Relaxed structures: F-43m ScNiSb(110) on Pca21 ZrO2(110)

3 cells of ScNiSb(110) on 2 of ZrO2(110), with [1-1-2] along [1-10]; the film is strained by −1.6% and −3.2% in the plane and +1.7% along its normal. The learned potential PET-MAD placed the film on the substrate, for up to three pairs of terminations. DFT then relaxed up to 6 Å on each side of the interface, with the rest of the substrate held and the rest of the film rigid, and the same atoms of each slab alone.

The interface (33 Ni, 80 O, 33 Sb, 33 Sc and 40 Zr atoms), relaxed in r2SCAN+rVV10:
219
Lattice="0 7.3101 0 -10.1708 0 0 0 0 56" pbc="T T F"
O -6.729 0.464 7.605
O -1.644 0.464 7.605
O -8.956 3.359 7.572
O -3.87 3.359 7.572
O -6.319 3.262 7.78
O -1.233 3.262 7.78
Zr -10.133 4.946 8.021
Zr -5.048 4.946 8.021
Zr -5.152 1.582 8.053
Zr -0.067 1.582 8.053
O -9.315 6.869 8.114
O -4.23 6.869 8.114
O -6.858 5.369 8.934
O -1.773 5.369 8.934
Zr -7.617 3.383 9.357
Zr -2.532 3.383 9.357
Zr -7.601 7.21 9.37
Zr -2.515 7.21 9.37
O -8.891 1.692 9.682
O -3.805 1.692 9.682
O -6.326 1.618 9.802
O -1.24 1.618 9.802
O -9.399 4.556 9.794
O -4.314 4.556 9.794
O -6.909 3.972 11.224
O -1.823 3.972 11.224
O -8.907 6.861 11.175
O -3.821 6.861 11.175
O -6.36 6.755 11.338
O -1.275 6.755 11.338
Zr -10.14 1.262 11.489
Zr -5.055 1.262 11.489
Zr -5.103 5.088 11.633
Zr -0.018 5.088 11.633
O -9.458 3.098 12.089
O -4.373 3.098 12.089
O -6.919 1.59 12.541
O -1.833 1.59 12.541
Zr -7.62 6.93 13.053
Zr -2.534 6.93 13.053
Zr -7.62 3.395 13.178
Zr -2.534 3.395 13.178
O -8.899 5.247 13.304
O -3.814 5.247 13.304
O -9.462 0.697 13.399
O -4.376 0.697 13.399
O -6.357 5.114 13.432
O -1.271 5.114 13.432
O -8.899 3.077 14.849
O -3.814 3.077 14.849
O -6.919 0.184 14.882
O -1.833 0.184 14.882
O -6.357 2.944 14.977
O -1.271 2.944 14.977
Zr -10.163 4.796 15.104
Zr -5.077 4.796 15.104
Zr -10.163 1.261 15.229
Zr -5.077 1.261 15.229
O -9.462 6.601 15.741
O -4.376 6.601 15.741
O -6.919 5.098 16.193
O -1.833 5.098 16.193
Zr -7.62 3.129 16.705
Zr -2.534 3.129 16.705
Zr -7.62 6.904 16.83
Zr -2.534 6.904 16.83
O -8.899 1.446 16.956
O -3.814 1.446 16.956
O -6.357 1.312 17.084
O -1.271 1.312 17.084
O -9.462 4.205 17.051
O -4.376 4.205 17.051
O -6.919 3.693 18.534
O -1.833 3.693 18.534
O -8.899 6.585 18.501
O -3.814 6.585 18.501
O -6.357 6.452 18.629
O -1.271 6.452 18.629
Zr -10.163 0.994 18.756
Zr -5.077 0.994 18.756
Zr -10.163 4.769 18.881
Zr -5.077 4.769 18.881
O -9.462 2.799 19.393
O -4.376 2.799 19.393
O -1.829 1.286 19.839
O -6.863 1.301 19.943
Zr -2.53 6.616 20.338
Zr -2.538 3.118 20.433
Zr -7.621 6.623 20.38
Zr -7.654 3.108 20.519
O -8.929 4.984 20.627
O -3.821 4.967 20.582
O -9.401 0.444 20.707
O -4.378 0.369 20.703
O -6.395 4.788 20.726
O -1.272 4.842 20.775
O -3.907 2.775 21.994
O -1.684 7.113 22.129
O -1.315 2.738 22.179
O -8.942 2.888 22.198
O -6.98 7.146 22.298
O -6.424 2.589 22.436
Zr -5.184 0.894 22.458
Zr -10.124 1.027 22.519
Zr -5.157 4.493 22.472
Zr -0.039 4.516 22.496
O -4.334 6.261 23.032
O -9.535 6.311 23.169
O -7.077 4.816 23.461
Zr -2.77 2.835 23.765
O -3.846 1.103 23.968
O -1.741 4.753 24.011
Zr -2.557 6.787 24.014
O -8.785 1.217 24.176
O -1.266 1.24 24.208
Zr -7.589 2.945 24.182
O -4.39 3.902 24.204
Zr -7.759 6.6 24.295
O -9.53 3.647 24.575
O -6.333 0.661 24.921
Sc -0.039 1.911 25.667
Sc -1.7 4.608 26.259
Sc -5.014 7.032 26.32
Ni -9.115 4.384 26.369
Ni -5.853 2.112 26.465
Sb -6.581 4.538 26.57
Ni -2.404 6.933 26.606
Sb -3.166 2.063 26.706
Sb -9.982 6.706 26.705
Sb -6.61 0.878 28.633
Sb -9.945 3.256 28.567
Ni -9.146 0.831 28.668
Sc -4.938 3.301 28.678
Ni -2.344 3.324 28.73
Sc -8.27 5.673 28.727
Sb -3.2 5.734 28.703
Ni -5.741 5.762 28.703
Sc -1.503 0.849 28.786
Sc -8.295 2.066 30.822
Sc -1.492 4.503 30.846
Sc -4.903 6.956 30.843
Ni -5.745 2.07 30.851
Sb -3.186 2.095 30.88
Ni -9.122 4.493 30.857
Sb -6.561 4.513 30.88
Sb -9.948 6.94 30.878
Ni -2.343 6.945 30.895
Ni -9.129 0.848 33.035
Sc -1.5 0.85 33.035
Sb -6.566 0.863 33.034
Sb -9.956 3.3 33.034
Sc -4.89 3.286 33.035
Ni -2.348 3.285 33.035
Sc -8.281 5.723 33.035
Ni -5.738 5.721 33.035
Sb -3.175 5.737 33.034
Sc -8.281 2.068 35.216
Ni -5.738 2.066 35.216
Sb -3.175 2.081 35.215
Ni -9.129 4.503 35.216
Sb -6.566 4.518 35.215
Sc -1.5 4.505 35.216
Sc -4.89 6.941 35.216
Ni -2.348 6.94 35.216
Sb -9.956 6.955 35.215
Ni -9.129 0.848 37.398
Sc -1.5 0.85 37.397
Sb -6.566 0.863 37.397
Sb -9.956 3.3 37.397
Sc -4.89 3.286 37.397
Ni -2.348 3.285 37.398
Sc -8.281 5.723 37.397
Ni -5.738 5.721 37.398
Sb -3.175 5.737 37.397
Sc -8.281 2.068 39.578
Ni -5.738 2.066 39.579
Sb -3.175 2.081 39.578
Ni -9.129 4.503 39.579
Sb -6.566 4.518 39.578
Sc -1.5 4.505 39.578
Sc -4.89 6.941 39.578
Ni -2.348 6.94 39.579
Sb -9.956 6.955 39.578
Ni -9.129 0.848 41.76
Sc -1.5 0.85 41.76
Sb -6.566 0.863 41.759
Sb -9.956 3.3 41.759
Sc -4.89 3.286 41.76
Ni -2.348 3.285 41.76
Sc -8.281 5.723 41.76
Ni -5.738 5.721 41.76
Sb -3.175 5.737 41.759
Sc -8.283 2.066 43.918
Ni -5.737 2.069 43.918
Sb -3.176 2.08 43.922
Ni -9.127 4.505 43.918
Sb -6.567 4.517 43.922
Sc -1.503 4.503 43.918
Sc -4.893 6.94 43.918
Ni -2.347 6.942 43.918
Sb -9.957 6.953 43.922
Ni -9.124 0.855 46.069
Sb -6.57 0.853 46.081
Sc -1.502 0.857 46.114
Sb -9.96 3.289 46.081
Sc -4.892 3.293 46.114
Ni -2.343 3.291 46.069
Sc -8.282 5.73 46.114
Ni -5.734 5.728 46.069
Sb -3.18 5.726 46.081
Ni -5.682 2.146 48.097
Ni -9.072 4.583 48.097
Ni -2.292 7.02 48.097
Sc -8.259 2.096 48.216
Sc -1.478 4.532 48.216
Sc -4.869 6.969 48.216
Sb -3.147 2.106 48.419
Sb -6.538 4.542 48.419
Sb -9.928 6.979 48.419

The strained slab of F-43m ScNiSb(110) alone (33 Ni, 33 Sb and 33 Sc atoms), relaxed in r2SCAN+rVV10:
99
Lattice="0 7.3101 0 -10.1708 0 0 0 0 35.84" pbc="T T F"
Sb -3.25 2.109 6.886
Sb -6.64 4.545 6.886
Sb -10.03 6.982 6.886
Sc -8.364 2.097 7.102
Sc -1.584 4.534 7.102
Sc -4.974 6.971 7.102
Ni -5.809 2.105 7.221
Ni -9.199 4.542 7.221
Ni -2.419 6.978 7.221
Sb -6.706 0.818 9.22
Sc -1.638 0.819 9.19
Ni -9.233 0.855 9.224
Sb -10.096 3.255 9.22
Sc -5.028 3.256 9.19
Ni -2.453 3.291 9.224
Sc -8.418 5.693 9.19
Ni -5.843 5.728 9.224
Sb -3.316 5.691 9.22
Sc -8.413 2.039 11.387
Ni -5.867 2.036 11.391
Sb -3.307 2.051 11.38
Ni -9.257 4.473 11.391
Sb -6.697 4.488 11.38
Sc -1.632 4.476 11.387
Sb -10.087 6.924 11.38
Sc -5.023 6.912 11.387
Ni -2.477 6.909 11.391
Ni -9.263 0.814 13.557
Sb -6.7 0.83 13.556
Sc -1.634 0.816 13.557
Sb -10.09 3.266 13.556
Sc -5.024 3.253 13.557
Ni -2.482 3.251 13.557
Sc -8.415 5.689 13.557
Ni -5.872 5.688 13.557
Sb -3.309 5.703 13.556
Sc -8.415 2.034 15.738
Ni -5.872 2.033 15.738
Sb -3.309 2.048 15.738
Ni -9.263 4.47 15.738
Sb -6.7 4.485 15.738
Sc -1.634 4.471 15.738
Sb -10.09 6.921 15.738
Sc -5.024 6.908 15.738
Ni -2.482 6.906 15.738
Ni -9.263 0.814 17.92
Sb -6.7 0.83 17.919
Sc -1.634 0.816 17.919
Sb -10.09 3.266 17.919
Sc -5.024 3.253 17.919
Ni -2.482 3.251 17.92
Sc -8.415 5.689 17.919
Ni -5.872 5.688 17.92
Sb -3.309 5.703 17.919
Sc -8.415 2.034 20.1
Ni -5.872 2.033 20.101
Sb -3.309 2.048 20.1
Ni -9.263 4.47 20.101
Sb -6.7 4.485 20.1
Sc -1.634 4.471 20.1
Sb -10.09 6.921 20.1
Sc -5.024 6.908 20.1
Ni -2.482 6.906 20.101
Ni -9.263 0.814 22.282
Sb -6.7 0.83 22.281
Sc -1.634 0.816 22.282
Sb -10.09 3.266 22.281
Sc -5.024 3.253 22.282
Ni -2.482 3.251 22.282
Sc -8.415 5.689 22.282
Ni -5.872 5.688 22.282
Sb -3.309 5.703 22.281
Sc -8.417 2.033 24.44
Ni -5.871 2.035 24.44
Sb -3.31 2.046 24.444
Ni -9.261 4.472 24.44
Sb -6.701 4.483 24.444
Sc -1.637 4.47 24.44
Sb -10.091 6.92 24.444
Sc -5.027 6.906 24.44
Ni -2.481 6.909 24.44
Ni -9.258 0.821 26.591
Sb -6.704 0.819 26.604
Sc -1.635 0.823 26.636
Sb -10.095 3.256 26.604
Sc -5.026 3.26 26.636
Ni -2.477 3.258 26.591
Sc -8.416 5.696 26.636
Ni -5.868 5.694 26.591
Sb -3.314 5.692 26.604
Ni -5.816 2.113 28.62
Ni -9.207 4.549 28.62
Ni -2.426 6.986 28.62
Sc -8.393 2.062 28.738
Sc -1.612 4.499 28.738
Sc -5.003 6.936 28.738
Sb -3.281 2.072 28.941
Sb -6.672 4.509 28.941
Sb -10.062 6.945 28.941

The interface (33 Ni, 80 O, 33 Sb, 33 Sc and 40 Zr atoms), relaxed in r2SCAN+rVV10:
219
Lattice="0 7.3101 0 -10.1708 0 0 0 0 56" pbc="T T F"
O -7.349 5.507 7.121
O -2.263 5.507 7.121
Zr -7.817 3.627 7.888
Zr -2.732 3.627 7.888
O -6.318 1.583 7.991
O -1.233 1.583 7.991
O -8.8 1.667 8.009
O -3.714 1.667 8.009
Zr -7.548 7.285 8.053
Zr -2.463 7.285 8.053
O -9.598 4.38 8.152
O -4.513 4.38 8.152
O -8.927 6.842 9.509
O -3.842 6.842 9.509
Zr -10.154 1.344 9.627
Zr -5.069 1.344 9.627
O -7.006 4.057 9.592
O -1.921 4.057 9.592
O -6.351 6.774 9.685
O -1.265 6.774 9.685
Zr -10.163 5.056 9.947
Zr -5.078 5.056 9.947
O -9.506 3.089 10.471
O -4.421 3.089 10.471
O -6.958 1.618 10.836
O -1.873 1.618 10.836
Zr -7.651 6.98 11.424
Zr -2.566 6.98 11.424
Zr -7.636 3.383 11.553
Zr -2.551 3.383 11.553
O -9.47 0.701 11.731
O -4.384 0.701 11.731
O -8.896 5.254 11.661
O -3.811 5.254 11.661
O -6.359 5.104 11.776
O -1.274 5.104 11.776
O -6.919 0.184 13.225
O -1.833 0.184 13.225
O -8.899 3.077 13.193
O -3.814 3.077 13.193
O -6.357 2.944 13.32
O -1.271 2.944 13.32
Zr -10.163 4.796 13.447
Zr -5.077 4.796 13.447
Zr -10.163 1.261 13.572
Zr -5.077 1.261 13.572
O -9.462 6.601 14.084
O -4.376 6.601 14.084
O -6.919 5.098 14.536
O -1.833 5.098 14.536
Zr -7.62 3.129 15.048
Zr -2.534 3.129 15.048
Zr -7.62 6.904 15.173
Zr -2.534 6.904 15.173
O -8.899 1.446 15.3
O -3.814 1.446 15.3
O -6.357 1.312 15.428
O -1.271 1.312 15.428
O -9.462 4.205 15.395
O -4.376 4.205 15.395
O -8.899 6.585 16.845
O -3.814 6.585 16.845
O -6.919 3.693 16.878
O -1.833 3.693 16.878
O -6.357 6.452 16.973
O -1.271 6.452 16.973
Zr -10.163 0.994 17.099
Zr -5.077 0.994 17.099
Zr -10.163 4.769 17.224
Zr -5.077 4.769 17.224
O -9.462 2.799 17.736
O -4.376 2.799 17.736
O -6.919 1.297 18.188
O -1.833 1.297 18.188
Zr -7.62 6.637 18.7
Zr -2.534 6.637 18.7
Zr -7.62 3.102 18.825
Zr -2.534 3.102 18.825
O -9.462 0.403 19.047
O -4.376 0.403 19.047
O -8.899 4.954 18.952
O -3.814 4.954 18.952
O -6.357 4.821 19.08
O -1.271 4.821 19.08
O -8.899 2.807 20.487
O -3.804 2.806 20.523
O -6.902 7.082 20.494
O -1.882 7.15 20.517
O -6.347 2.656 20.631
O -1.282 2.749 20.707
Zr -10.12 4.515 20.737
Zr -5.128 0.936 20.843
Zr -5.051 4.477 20.755
Zr -0.063 0.978 20.854
O -9.475 6.393 21.277
O -4.358 6.304 21.359
O -6.692 4.761 22
O -1.517 4.909 22.23
Zr -7.541 2.834 22.397
Zr -2.513 2.822 22.458
Zr -7.767 6.481 22.493
O -6.551 0.884 22.561
O -1.416 0.862 22.643
O -3.954 1.219 22.613
O -9.103 4.252 22.64
Zr -2.713 6.56 22.568
O -9.087 1.41 22.652
O -4.038 4.095 22.843
O -6.26 2.846 24.029
O -1.185 2.946 24.001
O -6.505 6.254 24.145
O -9.159 6.591 24.065
Zr -0.185 4.793 24.197
Zr -5.369 0.741 24.258
Zr -0.17 0.934 24.308
O -3.989 6.435 24.263
Zr -5.324 4.669 24.536
O -1.446 6.557 24.599
O -9.107 3.995 25.381
O -3.858 1.437 25.535
Sc -2.866 6.942 26.015
Ni -2.404 1.969 26.947
Sc -8.177 4.407 27.023
Sb -3.107 4.388 27.03
Ni -5.663 4.519 27.035
Sb -6.509 6.947 27.012
Sb -10.145 1.757 27.149
Sc -4.976 2.119 27.127
Ni -9.003 6.919 27.125
Sb -3.145 0.762 29.146
Sb -10.012 5.658 29.117
Sc -8.266 0.753 29.189
Ni -5.723 0.819 29.238
Ni -9.155 3.188 29.159
Sc -1.534 3.225 29.18
Sc -4.883 5.69 29.224
Ni -2.367 5.664 29.187
Sb -6.584 3.267 29.257
Sc -8.319 4.445 31.339
Ni -9.137 6.867 31.35
Sc -1.505 6.869 31.336
Sb -9.967 2.006 31.362
Sc -4.888 2.007 31.367
Ni -2.349 2.004 31.353
Ni -5.743 4.453 31.391
Sb -3.184 4.453 31.363
Sb -6.574 6.89 31.383
Sc -8.288 0.787 33.531
Ni -5.746 0.786 33.532
Sb -3.183 0.801 33.531
Ni -9.136 3.222 33.532
Sb -6.573 3.237 33.531
Sc -1.508 3.224 33.531
Sb -9.964 5.674 33.531
Sc -4.898 5.661 33.531
Ni -2.356 5.659 33.532
Sb -9.964 2.019 35.712
Sc -4.898 2.006 35.712
Ni -2.356 2.004 35.713
Sc -8.288 4.442 35.712
Ni -5.746 4.441 35.713
Sb -3.183 4.456 35.712
Ni -9.136 6.877 35.713
Sb -6.573 6.893 35.712
Sc -1.508 6.879 35.712
Sc -8.288 0.787 37.894
Ni -5.746 0.786 37.894
Sb -3.183 0.801 37.893
Ni -9.136 3.222 37.894
Sb -6.573 3.237 37.893
Sc -1.508 3.224 37.894
Sb -9.964 5.674 37.893
Sc -4.898 5.661 37.894
Ni -2.356 5.659 37.894
Sb -9.964 2.019 40.074
Sc -4.898 2.006 40.075
Ni -2.356 2.004 40.075
Sc -8.288 4.442 40.075
Ni -5.746 4.441 40.075
Sb -3.183 4.456 40.074
Ni -9.136 6.877 40.075
Sb -6.573 6.893 40.074
Sc -1.508 6.879 40.075
Sc -8.288 0.787 42.256
Ni -5.746 0.786 42.256
Sb -3.183 0.801 42.255
Ni -9.136 3.222 42.256
Sb -6.573 3.237 42.255
Sc -1.508 3.224 42.256
Sb -9.964 5.674 42.255
Sc -4.898 5.661 42.256
Ni -2.356 5.659 42.256
Sb -9.964 2.018 44.418
Sc -4.9 2.004 44.414
Ni -2.354 2.006 44.415
Sc -8.291 4.441 44.414
Ni -5.744 4.443 44.415
Sb -3.184 4.454 44.418
Ni -9.135 6.88 44.415
Sb -6.574 6.891 44.418
Sc -1.51 6.878 44.414
Sc -8.29 0.794 46.611
Ni -5.741 0.792 46.565
Sb -3.188 0.79 46.578
Ni -9.131 3.229 46.565
Sb -6.578 3.227 46.578
Sc -1.509 3.231 46.611
Sb -9.968 5.664 46.578
Sc -4.899 5.668 46.611
Ni -2.351 5.666 46.565
Ni -2.3 2.084 48.594
Ni -5.69 4.521 48.594
Ni -9.08 6.957 48.594
Sc -4.876 2.033 48.712
Sc -8.267 4.47 48.712
Sc -1.486 6.907 48.712
Sb -9.936 2.043 48.915
Sb -3.155 4.48 48.915
Sb -6.545 6.916 48.915
